Relaxed point defects in BaSr2Mg2Cu2As2P2 (P-3)

Each is one defect in a periodic cell, named by the atoms that it adds and removes. Nearby atoms may have rearranged, and its site needn't be the most stable one. Unless it was free, the lattice is the bulk crystal's, which may come from another functional.

P in place of one Sr atom (As18Ba9Cu18Mg18P19Sr17, charge +1), loosely relaxed in r2SCAN:
99
Lattice="11.1059 6.412 0 0 12.824 0 0 0 16.2532" pbc="T T T"
Mg 1.239 6.374 0.917
Mg 8.627 6.375 0.943
Mg 4.89 8.575 0.946
Mg 1.235 10.703 0.933
Mg 8.654 10.702 0.912
Mg 8.621 14.98 0.91
Mg 1.271 2.159 0.966
Mg 4.936 4.245 0.952
Mg 4.88 12.86 0.967
As 2.507 4.288 1.742
As 9.856 8.515 1.748
As 6.186 14.938 1.696
As 6.138 6.455 1.782
As 2.425 8.52 1.788
As 6.186 10.706 1.763
As 2.417 12.841 1.751
As 9.854 12.856 1.752
As 9.885 17.09 1.8
Ba 0.057 4.228 3.743
Sr 7.434 8.609 3.672
Sr 7.366 12.857 3.707
Ba 7.285 4.246 3.805
Sr 3.673 6.353 3.76
Ba 3.65 10.769 3.783
Sr 0.038 12.844 3.783
Sr 11.073 14.928 3.758
P 4.389 14.833 4.796
Cu 2.745 13.472 5.785
Cu 6.222 10.643 5.947
P 4.656 3.859 5.952
Cu 2.283 4.283 6.007
P 1.192 6.424 5.967
P 8.647 6.411 5.965
Cu 6.453 6.928 5.96
Cu 2.393 8.531 5.953
P 4.93 8.606 5.977
Cu 9.817 8.563 6.003
P 1.136 10.527 5.959
P 8.61 10.65 5.964
Cu 9.875 12.821 5.961
Cu 6.349 14.808 5.963
P 8.67 14.923 6.033
Cu 9.867 17.039 5.96
P 1.102 2.226 6.111
P 5.002 12.806 6.081
Ba 3.746 6.359 8.077
Sr 3.643 10.672 8.135
Ba 0.061 12.783 8.104
Sr 7.429 17.094 8.145
Sr 11.087 10.688 8.176
Ba 7.465 12.774 8.232
Sr 11.099 14.922 8.173
Sr 7.447 8.597 8.262
Sr 3.675 14.94 8.309
P 6.198 6.39 10.244
P 2.501 8.559 10.23
Cu 1.197 2.159 10.297
P 2.446 4.286 10.269
Cu 4.988 4.277 10.283
Cu 1.249 6.366 10.281
Cu 8.64 6.374 10.281
Cu 4.911 8.55 10.271
P 9.901 8.565 10.298
Cu 1.267 10.666 10.279
P 6.124 10.679 10.281
Cu 8.703 10.665 10.339
Cu 4.914 12.749 10.296
P 2.492 12.781 10.283
P 9.912 12.797 10.302
P 6.201 15.003 10.267
Cu 8.624 14.995 10.294
P 9.849 17.105 10.257
Ba 3.701 2.142 12.444
Sr 7.415 4.28 12.446
Sr 3.707 6.402 12.43
Ba 0.01 8.563 12.419
Sr 7.391 12.821 12.443
Sr 11.103 19.23 12.437
Sr 0.017 4.27 12.465
Ba 7.393 8.544 12.453
Sr 3.7 10.679 12.458
As 4.967 4.312 14.448
As 1.251 6.38 14.443
As 8.609 14.966 14.433
As 1.194 2.142 14.461
As 8.645 6.371 14.481
As 4.884 8.555 14.482
As 1.244 10.708 14.453
As 8.656 10.715 14.461
As 4.938 12.787 14.46
Mg 2.491 4.27 15.311
Mg 6.156 6.433 15.312
Mg 2.428 8.539 15.306
Mg 9.862 8.532 15.3
Mg 6.173 10.691 15.303
Mg 2.448 12.837 15.315
Mg 9.877 12.852 15.282
Mg 6.158 14.949 15.285
Mg 9.888 17.08 15.3

P in place of one Sr atom (As18Ba9Cu18Mg18P19Sr17, charge -1), loosely relaxed in r2SCAN:
99
Lattice="11.1059 6.412 0 0 12.824 0 0 0 16.2532" pbc="T T T"
Mg 1.243 2.132 0.949
Mg 8.616 6.341 0.941
Mg 1.212 6.384 0.876
Mg 1.263 10.685 0.938
Mg 8.627 10.665 0.92
Mg 8.596 14.961 0.895
Mg 4.894 4.198 0.955
Mg 4.887 8.539 0.964
Mg 4.884 12.82 0.982
As 2.441 4.291 1.63
As 9.829 12.842 1.719
As 6.16 14.907 1.708
As 6.123 6.4 1.769
As 2.428 8.498 1.783
As 9.825 8.472 1.754
As 6.173 10.663 1.78
As 2.422 12.834 1.753
As 9.909 17.066 1.765
Ba 0.005 4.218 3.689
Sr 3.658 6.259 3.78
Sr 7.361 8.515 3.792
Sr 7.327 12.837 3.764
Sr 11.082 14.911 3.766
Ba 7.352 17.003 3.772
Ba 3.637 10.798 3.897
Sr 0.084 12.819 3.853
P 3.727 3.364 5.05
Cu 3.123 13.95 5.497
Cu 1.974 4.403 5.937
P 8.596 10.62 5.943
Cu 9.797 12.815 5.945
P 8.716 14.915 5.949
Cu 9.883 16.987 5.939
Cu 6.227 6.417 6.002
P 8.639 6.394 5.968
P 1.095 6.451 6.029
Cu 2.415 8.491 5.953
P 4.938 8.481 5.956
Cu 9.766 8.536 5.966
P 1.128 10.451 5.957
Cu 6.171 10.639 5.975
P 5.07 12.826 6.048
Cu 6.327 14.852 6.044
P 1.117 2.238 6.061
P 5.317 4.173 6.275
Sr 3.662 10.72 8.02
Ba 0.125 12.772 8.007
Ba 3.681 6.369 8.121
Sr 7.394 8.514 8.139
Sr 11.011 10.655 8.188
Ba 7.424 12.782 8.167
Sr 11.099 14.92 8.159
Sr 3.752 14.988 8.186
Sr 7.553 17.066 8.192
P 6.209 6.374 10.249
P 2.503 8.573 10.24
Cu 4.909 8.578 10.242
Cu 1.291 10.676 10.246
P 2.507 12.782 10.25
Cu 1.223 2.127 10.256
P 2.436 4.258 10.253
Cu 5.019 4.265 10.266
Cu 1.221 6.348 10.285
Cu 8.682 6.387 10.257
P 9.897 8.533 10.263
Cu 8.652 10.642 10.297
P 6.134 10.661 10.268
Cu 4.925 12.76 10.272
P 9.896 12.768 10.304
P 6.219 14.972 10.307
Cu 8.635 14.959 10.297
P 9.882 17.104 10.26
Sr 0.001 4.239 12.423
Sr 3.709 6.387 12.392
Ba 7.391 8.525 12.424
Ba 0.008 8.557 12.396
Sr 3.71 10.667 12.421
Sr 0.011 12.798 12.396
Sr 7.393 12.795 12.423
Ba 3.697 14.95 12.415
Sr 7.415 17.087 12.424
As 1.178 2.111 14.432
As 4.953 4.283 14.427
As 1.234 6.375 14.394
As 1.26 10.696 14.444
As 8.602 14.952 14.416
As 8.642 6.341 14.468
As 4.885 8.526 14.474
As 8.647 10.685 14.457
As 4.938 12.761 14.457
Mg 2.461 4.258 15.258
Mg 6.146 6.394 15.305
Mg 2.433 8.518 15.291
Mg 9.848 8.502 15.295
Mg 6.163 10.657 15.311
Mg 2.455 12.827 15.311
Mg 9.86 12.829 15.258
Mg 6.15 14.926 15.292
Mg 9.903 17.057 15.287

P in place of one Sr atom (As18Ba9Cu18Mg18P19Sr17, charge -3), relaxed in r2SCAN:
99
Lattice="11.1059 6.412 0 0 12.824 0 0 0 16.2532" pbc="T T T"
Mg 4.971 4.289 0.942
Mg 1.246 6.387 0.942
Mg 4.915 8.566 0.946
Mg 8.635 14.984 0.946
Mg 1.219 2.167 0.959
Mg 8.651 6.385 0.952
Mg 1.273 10.702 0.958
Mg 8.68 10.705 0.961
Mg 4.952 12.798 0.973
As 2.522 4.279 1.762
As 6.161 6.446 1.773
As 2.447 8.519 1.768
As 9.859 8.518 1.777
As 6.218 10.676 1.773
As 2.463 12.868 1.786
As 9.873 12.872 1.752
As 6.164 14.939 1.783
As 9.927 17.091 1.788
Sr 7.403 8.534 3.828
Ba 3.709 10.67 3.848
Sr 0 0.015 3.886
Sr 3.689 2.167 3.864
Ba -0.001 4.311 3.901
Sr 3.703 6.409 3.886
Sr 7.463 12.821 3.904
Sr 11.093 14.904 3.912
Ba 7.421 17.095 3.884
P 8.53 10.617 5.734
P 1.298 6.481 5.839
P 1.278 2.107 5.883
Cu 9.857 8.59 5.948
Cu 6.184 10.639 5.939
P 4.904 12.86 5.932
Cu 2.396 4.276 6.041
P 4.909 4.265 6.024
P 8.626 6.44 5.999
Cu 6.173 6.458 6.032
Cu 2.446 8.547 5.971
P 4.96 8.538 6.014
P 1.222 10.648 5.995
Cu 2.476 12.864 5.952
Cu 6.127 14.986 5.993
P 8.681 14.953 6.014
Cu 9.925 17.021 6.028
Cu 9.952 12.654 6.31
Ba 0.006 0.083 8.119
Sr 3.668 2.169 8.131
Sr 7.429 4.305 8.116
Sr 7.53 8.658 8.116
Sr 3.71 10.707 8.084
Ba 7.336 12.851 8.106
Ba 3.579 6.42 8.227
Sr 0.031 8.316 8.249
P 10.06 11.715 8.548
Cu 0.92 4.502 9.066
Cu 8.658 10.654 10.087
Cu 4.988 8.655 10.245
Cu 1.224 2.144 10.283
Cu 5.038 4.279 10.28
P 6.211 6.416 10.262
Cu 8.655 6.406 10.312
P 2.605 8.752 10.288
P 6.189 10.717 10.271
Cu 1.307 10.753 10.25
P 2.503 12.833 10.259
Cu 4.93 12.813 10.264
P 6.203 15.034 10.3
Cu 8.587 15.05 10.286
P 9.858 17.121 10.279
P 2.619 4.143 10.396
P 9.911 8.494 10.435
P 9.727 12.937 10.473
Sr 0.005 4.325 12.27
Sr 3.686 6.451 12.314
Ba 0.098 8.55 12.333
Sr 7.435 4.305 12.409
Ba 7.43 8.598 12.398
Sr 3.743 10.718 12.406
Sr 0.024 12.825 12.409
Sr 7.39 12.806 12.41
Ba 3.74 14.934 12.446
As 1.273 6.378 14.448
As 1.207 2.156 14.481
As 4.982 4.318 14.463
As 8.667 6.379 14.491
As 4.905 8.559 14.469
As 1.285 10.728 14.481
As 8.687 10.73 14.49
As 4.974 12.785 14.513
As 8.627 14.98 14.454
Mg 2.506 4.267 15.285
Mg 6.183 6.45 15.296
Mg 2.456 8.54 15.299
Mg 9.865 8.549 15.303
Mg 6.215 10.663 15.319
Mg 2.481 12.865 15.324
Mg 9.899 12.863 15.283
Mg 6.175 14.961 15.308
Mg 9.919 17.087 15.301

P in place of one Sr atom (As18Ba9Cu18Mg18P19Sr17, charge -2, atomic moments summing to 0.6 μB), loosely relaxed in r2SCAN:
99
Lattice="11.1059 6.412 0 0 12.824 0 0 0 16.2532" pbc="T T T"
Mg 1.211 6.383 0.883
Mg 1.252 10.684 0.948
Mg 8.627 10.666 0.931
Mg 8.6 14.96 0.901
Mg 1.242 2.13 0.951
Mg 4.89 4.19 0.968
Mg 8.612 6.338 0.955
Mg 4.883 8.538 0.974
Mg 4.884 12.818 0.985
As 2.434 4.289 1.63
As 2.42 12.829 1.748
As 9.83 12.839 1.721
As 6.168 14.898 1.692
As 6.118 6.398 1.77
As 2.424 8.501 1.784
As 9.826 8.471 1.755
As 6.17 10.66 1.782
As 9.898 17.065 1.775
Ba 0.007 4.214 3.71
Sr 3.651 6.265 3.816
Sr 7.364 8.514 3.817
Sr 7.327 12.844 3.8
Sr 11.077 14.908 3.792
Ba 7.3 16.989 3.813
Ba 3.631 10.809 3.929
Sr 0.092 12.82 3.898
P 3.834 3.426 5.012
Cu 3.134 14.022 5.466
Cu 1.999 4.36 5.913
P 8.593 10.619 5.942
Cu 9.824 12.8 5.944
P 8.7 14.895 5.937
Cu 9.86 16.977 5.935
P 1.113 6.437 6.028
Cu 6.244 6.429 6.02
P 8.629 6.394 5.972
Cu 2.405 8.471 5.952
P 4.945 8.488 5.964
Cu 9.771 8.516 5.971
P 1.118 10.452 5.957
Cu 6.175 10.638 5.976
P 1.075 2.22 6.069
P 5.046 12.835 6.061
Cu 6.323 14.855 6.075
P 5.342 4.206 6.355
Sr 3.656 10.722 7.997
Ba 0.128 12.763 7.986
Sr 3.748 2.185 8.145
Ba 3.673 6.366 8.089
Sr 7.399 8.519 8.126
Sr 11.019 10.651 8.145
Ba 7.425 12.785 8.143
Sr 11.095 14.912 8.128
Sr 7.563 17.076 8.198
Cu 1.224 2.13 10.241
Cu 5.019 4.266 10.246
P 2.504 8.568 10.239
Cu 4.911 8.574 10.232
Cu 1.292 10.674 10.239
P 2.504 12.78 10.249
P 2.432 4.259 10.255
Cu 1.221 6.35 10.273
P 6.206 6.379 10.259
Cu 8.684 6.395 10.259
P 9.899 8.537 10.268
Cu 8.652 10.648 10.288
P 6.134 10.664 10.264
Cu 4.922 12.767 10.255
P 9.892 12.767 10.302
P 6.22 14.968 10.311
Cu 8.639 14.957 10.293
P 9.882 17.104 10.27
Sr 0.002 4.238 12.41
Sr 3.712 6.385 12.377
Ba 7.388 8.525 12.418
Ba 0.011 8.553 12.389
Sr 3.71 10.665 12.407
Sr 0.012 12.799 12.387
Sr 7.391 12.795 12.41
Ba 3.699 14.948 12.406
Sr 7.412 17.087 12.414
As 1.176 2.11 14.427
As 4.954 4.282 14.424
As 1.235 6.373 14.391
As 1.258 10.694 14.442
As 4.937 12.757 14.449
As 8.605 14.949 14.41
As 8.64 6.341 14.469
As 4.884 8.526 14.473
As 8.647 10.684 14.458
Mg 2.462 4.257 15.259
Mg 6.143 6.392 15.31
Mg 2.431 8.518 15.295
Mg 9.848 8.5 15.299
Mg 6.162 10.656 15.314
Mg 2.454 12.825 15.31
Mg 9.862 12.828 15.262
Mg 6.152 14.922 15.29
Mg 9.899 17.056 15.292

P in place of one Mg atom (As18Ba9Cu18Mg17P19Sr18, charge +1), loosely relaxed in r2SCAN:
99
Lattice="11.1059 6.412 0 0 12.824 0 0 0 16.2532" pbc="T T T"
Mg 1.171 2.156 0.91
Mg 4.981 4.322 0.908
Mg 8.636 6.378 0.943
Mg 4.931 8.537 0.916
Mg 1.227 10.702 0.909
Mg 8.684 10.67 0.916
Mg 4.934 12.793 0.943
Mg 8.634 15.006 0.914
P 1.217 6.395 1.095
As 2.433 4.403 1.769
As 6.15 6.45 1.795
As 2.374 8.394 1.803
As 9.843 8.514 1.791
As 6.218 10.687 1.786
As 2.452 12.872 1.785
As 9.989 12.858 1.788
As 6.139 14.926 1.789
As 9.918 17.086 1.795
Sr 7.398 8.55 3.842
Ba 7.403 17.091 3.849
Sr 3.722 6.409 3.932
Sr 11.099 6.418 3.864
Ba 3.718 10.681 3.874
Ba 11.099 10.655 3.9
Sr 7.368 12.819 3.929
Sr 3.707 14.939 3.898
Sr 11.087 14.971 3.913
P 1.266 2.122 5.986
Cu 2.488 4.23 5.988
P 4.917 4.234 5.978
P 1.212 6.432 5.978
Cu 6.19 6.442 5.988
P 8.615 6.431 5.981
Cu 2.425 8.544 5.99
P 4.965 8.542 5.985
Cu 9.821 8.537 5.99
Cu 6.186 10.636 5.983
P 8.61 10.647 5.984
P 1.214 10.652 5.977
Cu 2.472 12.839 5.979
P 4.91 12.837 5.971
Cu 9.878 12.845 5.989
Cu 6.13 14.961 5.987
P 8.661 14.952 5.987
Cu 9.884 17.071 5.991
Sr 0 4.278 8.127
Sr 7.4 4.279 8.118
Ba 3.696 6.411 8.141
Ba 11.105 6.416 8.132
Sr 3.706 10.688 8.121
Ba 7.391 12.819 8.139
Sr 0 8.54 8.164
Sr 7.402 8.547 8.158
Sr 3.699 14.955 8.161
P 2.441 4.264 10.229
P 2.492 8.602 10.245
P 9.881 12.804 10.249
P 9.825 17.119 10.247
Cu 1.219 2.162 10.272
Cu 4.982 4.271 10.269
Cu 1.218 6.384 10.292
P 6.199 6.392 10.271
Cu 8.622 6.391 10.277
Cu 4.921 8.601 10.273
P 9.882 8.576 10.27
Cu 1.286 10.706 10.264
P 6.138 10.696 10.276
Cu 8.667 10.692 10.271
P 2.489 12.806 10.283
Cu 4.921 12.798 10.29
P 6.185 14.996 10.283
Cu 8.604 14.999 10.268
Sr 3.741 6.416 12.333
Sr 0.004 0.003 12.4
Ba 3.692 2.158 12.422
Ba 7.4 8.569 12.42
Sr 3.705 10.685 12.427
Sr 11.094 10.663 12.357
Sr 7.418 12.821 12.407
Ba 11.085 15.009 12.364
Sr 7.406 17.097 12.422
As 1.278 6.369 14.086
As 1.197 2.16 14.487
As 4.953 4.308 14.487
As 8.655 6.367 14.47
As 4.881 8.556 14.498
As 1.274 10.699 14.491
As 8.688 10.736 14.493
As 4.955 12.786 14.474
As 8.617 14.943 14.495
Mg 2.429 4.372 15.223
Mg 2.385 8.42 15.233
Mg 10.04 12.845 15.232
Mg 6.179 6.441 15.288
Mg 9.842 8.528 15.287
Mg 6.202 10.677 15.3
Mg 2.474 12.856 15.294
Mg 6.149 14.944 15.295
Mg 9.898 17.082 15.288

As in place of one Ba atom (As19Ba8Cu18Mg18P18Sr18, charge +1), loosely relaxed in r2SCAN:
99
Lattice="11.1059 6.412 0 0 12.824 0 0 0 16.2532" pbc="T T T"
Mg 1.202 2.143 0.945
Mg 8.627 6.368 0.94
Mg 4.906 8.555 0.942
Mg 1.256 10.689 0.935
Mg 8.659 10.683 0.946
Mg 4.925 12.776 0.94
Mg 8.608 14.948 0.947
Mg 4.956 4.265 0.951
Mg 1.226 6.367 0.959
As 2.503 4.245 1.806
As 6.147 6.435 1.768
As 2.435 8.509 1.773
As 9.845 8.497 1.786
As 6.208 10.666 1.771
As 9.855 12.832 1.805
As 2.441 12.856 1.782
As 6.136 14.904 1.783
As 9.909 17.073 1.76
Sr 3.71 6.413 3.811
Sr 7.406 8.528 3.822
Ba 3.712 10.672 3.83
Sr 7.403 12.799 3.845
Sr 3.726 14.926 3.828
Sr 11.082 14.96 3.826
Ba 7.421 17.077 3.835
Sr 11.074 19.172 3.828
Ba 11.095 10.645 3.857
P 1.213 10.609 5.925
P 4.905 4.225 5.968
Cu 2.535 4.378 6.021
P 1.205 6.407 5.983
P 8.606 6.419 5.951
Cu 6.195 6.452 5.963
Cu 2.433 8.535 5.955
P 4.955 8.523 5.972
Cu 6.192 10.624 5.985
P 8.624 10.602 6.008
P 4.884 12.838 6.01
Cu 9.899 12.883 5.981
Cu 6.157 14.96 5.98
P 8.665 14.951 5.999
Cu 9.953 17.22 6.044
Cu 9.856 8.412 6.104
Cu 2.388 12.731 6.128
P 1.207 2.012 6.206
As 0.666 0.637 8.107
Sr 3.782 2.189 8.11
Sr 7.472 4.317 8.107
Ba 3.708 6.437 8.137
Sr 7.418 8.503 8.144
Sr 3.671 10.655 8.079
Sr 11.06 10.718 8.102
Ba 7.407 12.821 8.115
Sr 11.088 15.027 8.131
Cu 1.134 2.133 10.044
P 2.415 12.863 10.04
Cu 8.758 6.41 10.201
Cu 1.149 10.785 10.172
Cu 4.896 12.8 10.203
P 2.404 4.282 10.279
Cu 4.988 4.284 10.273
Cu 1.188 6.376 10.269
P 6.185 6.407 10.259
P 2.475 8.632 10.255
Cu 4.908 8.575 10.271
P 9.84 8.616 10.265
P 6.1 10.703 10.274
Cu 8.679 10.694 10.283
P 9.88 12.822 10.258
P 6.182 15.012 10.261
Cu 8.619 15.008 10.28
P 9.845 17.138 10.304
Ba 3.675 2.144 12.404
Sr 0 4.263 12.43
Sr 7.416 4.293 12.413
Sr 3.69 6.405 12.413
Sr 11.061 6.405 12.406
Ba 7.388 8.538 12.426
Ba -0.001 8.563 12.415
Sr 3.688 10.645 12.437
Sr 7.394 12.824 12.415
As 4.935 12.771 14.446
As 1.181 2.134 14.465
As 4.95 4.289 14.46
As 1.243 6.359 14.477
As 8.647 6.363 14.474
As 4.88 8.545 14.46
As 1.257 10.721 14.455
As 8.659 10.71 14.467
As 8.588 14.95 14.473
Mg 2.484 4.246 15.307
Mg 6.159 6.426 15.298
Mg 2.427 8.525 15.304
Mg 9.837 8.527 15.305
Mg 6.189 10.658 15.296
Mg 2.46 12.85 15.3
Mg 9.871 12.837 15.306
Mg 6.134 14.933 15.294
Mg 9.888 17.065 15.297

As in place of one Ba atom (As19Ba8Cu18Mg18P18Sr18, charge -1), relaxed in r2SCAN:
99
Lattice="11.1059 6.412 0 0 12.824 0 0 0 16.2532" pbc="T T T"
Mg 1.202 2.161 0.937
Mg 1.221 6.386 0.945
Mg 8.627 6.387 0.941
Mg 4.906 8.57 0.95
Mg 1.253 10.707 0.946
Mg 8.655 10.705 0.931
Mg 4.927 12.804 0.938
Mg 8.596 14.99 0.937
Mg 4.953 4.291 0.951
As 2.498 4.274 1.778
As 6.149 6.455 1.785
As 2.432 8.522 1.796
As 9.835 8.524 1.765
As 6.209 10.689 1.778
As 2.444 12.87 1.773
As 9.837 12.873 1.771
As 6.131 14.933 1.784
As 9.909 17.099 1.778
Sr 3.704 6.402 3.844
Sr 11.091 6.455 3.849
Ba 3.733 10.71 3.822
Ba 11.074 10.682 3.843
Sr 11.061 14.944 3.802
Sr 3.667 2.119 3.86
Sr 7.42 8.56 3.854
Sr 7.392 12.832 3.872
Ba 7.419 17.087 3.862
P 1.25 2.169 5.916
P 8.616 6.454 5.938
P 1.235 10.575 5.885
Cu 2.474 4.242 5.957
P 4.913 4.238 5.988
P 1.223 6.435 5.959
Cu 6.202 6.452 5.965
Cu 2.435 8.522 5.979
P 4.966 8.541 5.974
Cu 9.916 8.453 6.035
Cu 6.187 10.654 6.009
P 8.615 10.654 5.999
P 4.879 12.838 5.999
Cu 9.896 12.868 6
Cu 6.082 14.97 6.003
P 8.703 14.976 5.99
Cu 9.932 17.235 6.114
Cu 2.324 12.898 6.168
As 0.661 11.746 7.857
Sr 7.452 4.319 8.134
Ba 3.705 6.396 8.125
Sr 11.096 10.612 8.113
Sr 3.703 10.676 8.134
Ba 7.4 12.842 8.14
Sr 3.628 2.119 8.165
Sr 7.482 8.519 8.153
Sr 0.006 8.573 8.173
Cu 1.215 10.75 10
Cu 1.169 2.096 10.227
Cu 8.697 6.402 10.23
P 2.42 4.282 10.25
Cu 4.974 4.28 10.266
Cu 1.214 6.383 10.266
P 6.192 6.4 10.254
P 2.488 8.58 10.271
Cu 4.921 8.574 10.259
P 9.891 8.574 10.291
P 6.133 10.696 10.266
Cu 8.689 10.681 10.283
Cu 4.906 12.792 10.281
P 9.89 12.805 10.274
P 2.493 12.859 10.29
P 6.182 15.009 10.295
Cu 8.611 15.005 10.288
P 9.785 17.111 10.327
Sr 0.001 12.798 12.306
Ba 3.677 2.168 12.413
Sr 7.399 4.304 12.419
Sr 3.693 6.42 12.385
Ba 0.008 8.599 12.384
Ba 7.405 8.554 12.395
Sr 3.649 10.691 12.374
Sr 11.103 10.668 12.393
Sr 7.398 12.827 12.392
As 1.181 2.148 14.471
As 4.953 4.32 14.473
As 1.242 6.382 14.469
As 8.646 6.378 14.476
As 4.879 8.563 14.473
As 1.254 10.727 14.484
As 8.656 10.728 14.467
As 4.94 12.79 14.462
As 8.586 14.977 14.467
Mg 2.48 4.266 15.301
Mg 6.164 6.453 15.304
Mg 2.431 8.543 15.303
Mg 9.837 8.539 15.288
Mg 6.181 10.676 15.288
Mg 2.459 12.861 15.294
Mg 9.865 12.866 15.285
Mg 6.133 14.955 15.295
Mg 9.891 17.09 15.294

As in place of one Ba atom (As19Ba8Cu18Mg18P18Sr18, charge -3), relaxed in r2SCAN:
99
Lattice="11.1059 6.412 0 0 12.824 0 0 0 16.2532" pbc="T T T"
Mg 8.648 10.689 0.936
Mg 4.931 12.771 0.938
Mg 8.601 14.975 0.927
Mg 1.203 2.145 0.957
Mg 4.959 4.279 0.952
Mg 1.218 6.379 0.951
Mg 8.632 6.374 0.954
Mg 4.905 8.557 0.972
Mg 1.253 10.691 0.951
As 2.505 4.267 1.789
As 6.151 6.438 1.788
As 2.43 8.508 1.789
As 9.836 8.51 1.762
As 6.209 10.665 1.792
As 2.449 12.851 1.755
As 9.83 12.865 1.762
As 6.138 14.908 1.765
As 9.906 17.078 1.762
Ba 11.053 10.696 3.829
Sr 3.721 14.917 3.822
Sr 3.711 6.431 3.866
Sr 11.101 6.408 3.926
Sr 7.461 8.521 3.905
Ba 3.683 10.721 3.892
Sr 7.384 12.799 3.906
Sr 11.073 14.963 3.865
Ba 7.418 17.051 3.854
P 1.321 2.217 5.676
Cu 2.505 4.295 5.922
P 8.575 6.384 5.9
P 1.188 10.594 5.888
P 4.912 4.239 5.956
P 1.214 6.425 5.965
Cu 6.187 6.421 5.953
Cu 2.405 8.544 5.955
P 4.969 8.539 5.983
Cu 6.18 10.614 6.028
P 8.631 10.614 6.019
P 4.874 12.844 6.023
Cu 9.883 12.831 6.023
Cu 6.11 14.944 6.022
P 8.655 14.93 6.012
Cu 9.915 17.15 6.022
Cu 2.327 12.812 6.147
Cu 9.927 8.362 6.167
As 0.683 1.112 7.702
Sr 3.614 2.107 8.14
Sr 0.017 4.158 8.113
Sr 7.471 4.313 8.111
Ba 3.704 6.419 8.111
Sr 3.558 10.769 8.127
Sr 11.098 15.036 8.142
Sr 7.537 8.476 8.155
Ba 7.393 12.8 8.161
Cu 1.134 1.98 10.022
Cu 4.972 4.278 10.242
Cu 1.216 6.376 10.242
Cu 4.91 8.591 10.231
Cu 1.187 10.777 10.249
P 2.442 4.287 10.253
P 6.198 6.383 10.253
Cu 8.744 6.398 10.251
P 2.471 8.581 10.257
P 6.123 10.679 10.273
Cu 8.689 10.661 10.297
Cu 4.885 12.775 10.299
P 9.894 12.787 10.273
P 6.183 14.999 10.281
Cu 8.619 15.013 10.281
P 9.845 17.109 10.286
P 9.848 8.585 10.469
P 2.506 12.747 10.47
Sr 0.009 0.015 12.341
Ba 3.639 2.155 12.368
Sr 0.027 4.205 12.357
Sr 7.421 4.289 12.377
Sr 3.695 6.399 12.353
Ba 7.376 8.527 12.402
Sr 3.676 10.669 12.409
Sr 7.394 12.801 12.368
Ba 11.101 14.979 12.377
As 1.189 2.14 14.5
As 4.957 4.302 14.471
As 1.243 6.362 14.472
As 8.643 6.362 14.486
As 4.875 8.537 14.496
As 1.251 10.702 14.485
As 8.654 10.711 14.469
As 4.949 12.773 14.469
As 8.585 14.96 14.457
Mg 2.487 4.251 15.306
Mg 6.166 6.428 15.318
Mg 2.427 8.524 15.318
Mg 9.837 8.529 15.294
Mg 6.186 10.656 15.303
Mg 2.465 12.842 15.293
Mg 9.862 12.841 15.284
Mg 6.129 14.935 15.284
Mg 9.89 17.075 15.293

As in place of one Ba atom (As19Ba8Cu18Mg18P18Sr18, charge -2, atomic moments summing to 0.5 μB), relaxed in r2SCAN:
99
Lattice="11.1059 6.412 0 0 12.824 0 0 0 16.2532" pbc="T T T"
Mg 4.958 4.278 0.949
Mg 8.63 6.373 0.946
Mg 1.256 10.691 0.945
Mg 8.65 10.689 0.936
Mg 4.93 12.775 0.937
Mg 8.604 14.972 0.932
Mg 1.202 2.144 0.955
Mg 1.222 6.376 0.952
Mg 4.904 8.557 0.96
As 2.505 4.262 1.797
As 6.151 6.439 1.787
As 2.431 8.509 1.789
As 9.836 8.508 1.778
As 6.209 10.668 1.791
As 2.448 12.853 1.773
As 9.836 12.86 1.774
As 6.14 14.909 1.774
As 9.909 17.08 1.768
Ba 11.062 10.704 3.832
Sr 3.728 14.93 3.822
Sr 3.705 6.427 3.862
Sr 7.43 8.528 3.884
Ba 3.694 10.693 3.881
Sr 7.393 12.807 3.899
Sr 11.08 14.963 3.863
Ba 7.422 17.057 3.863
Sr 11.092 19.212 3.894
P 1.324 2.21 5.775
P 8.59 6.393 5.922
P 1.198 10.61 5.913
P 4.911 4.243 5.965
Cu 2.503 4.296 5.961
P 1.216 6.429 5.97
Cu 6.19 6.43 5.962
Cu 2.409 8.547 5.963
P 4.969 8.538 5.987
Cu 6.183 10.614 6.024
P 8.634 10.612 6.018
Cu 9.887 12.842 6.022
P 4.875 12.851 6.012
P 8.659 14.937 6.013
Cu 6.115 14.952 6.021
Cu 9.926 17.155 6.032
Cu 2.336 12.792 6.131
Cu 9.899 8.372 6.159
As 0.655 1.085 7.734
Sr 0.015 4.209 8.13
Ba 3.707 6.424 8.119
Sr 3.601 10.726 8.136
Sr 11.095 15.034 8.149
Sr 7.471 17.132 8.118
Sr 3.651 2.127 8.159
Sr 7.483 8.486 8.174
Ba 7.391 12.806 8.156
Cu 1.132 1.983 9.995
P 2.439 4.285 10.24
Cu 4.974 4.279 10.246
Cu 1.217 6.378 10.247
Cu 8.725 6.388 10.239
Cu 4.906 8.585 10.246
Cu 1.192 10.758 10.235
P 6.193 6.38 10.253
P 2.471 8.579 10.257
P 6.123 10.679 10.266
Cu 8.686 10.665 10.289
Cu 4.889 12.775 10.288
P 9.893 12.789 10.267
P 6.181 14.997 10.273
Cu 8.618 15.012 10.28
P 9.845 17.108 10.282
P 9.837 8.575 10.418
P 2.5 12.743 10.399
Sr 0.003 0.01 12.325
Ba 3.639 2.148 12.356
Sr 0.025 4.209 12.354
Sr 7.418 4.287 12.381
Sr 3.694 6.398 12.364
Ba 7.37 8.528 12.401
Sr 3.679 10.667 12.405
Sr 7.394 12.806 12.371
Ba 11.1 14.974 12.38
As 1.186 2.136 14.494
As 4.954 4.298 14.467
As 1.243 6.359 14.472
As 8.644 6.362 14.481
As 4.876 8.541 14.487
As 1.253 10.708 14.479
As 8.656 10.709 14.467
As 4.944 12.775 14.465
As 8.585 14.957 14.463
Mg 2.486 4.248 15.305
Mg 6.163 6.428 15.309
Mg 2.427 8.524 15.311
Mg 9.837 8.526 15.296
Mg 6.186 10.658 15.298
Mg 2.463 12.843 15.296
Mg 9.866 12.839 15.286
Mg 6.129 14.936 15.285
Mg 9.891 17.075 15.291
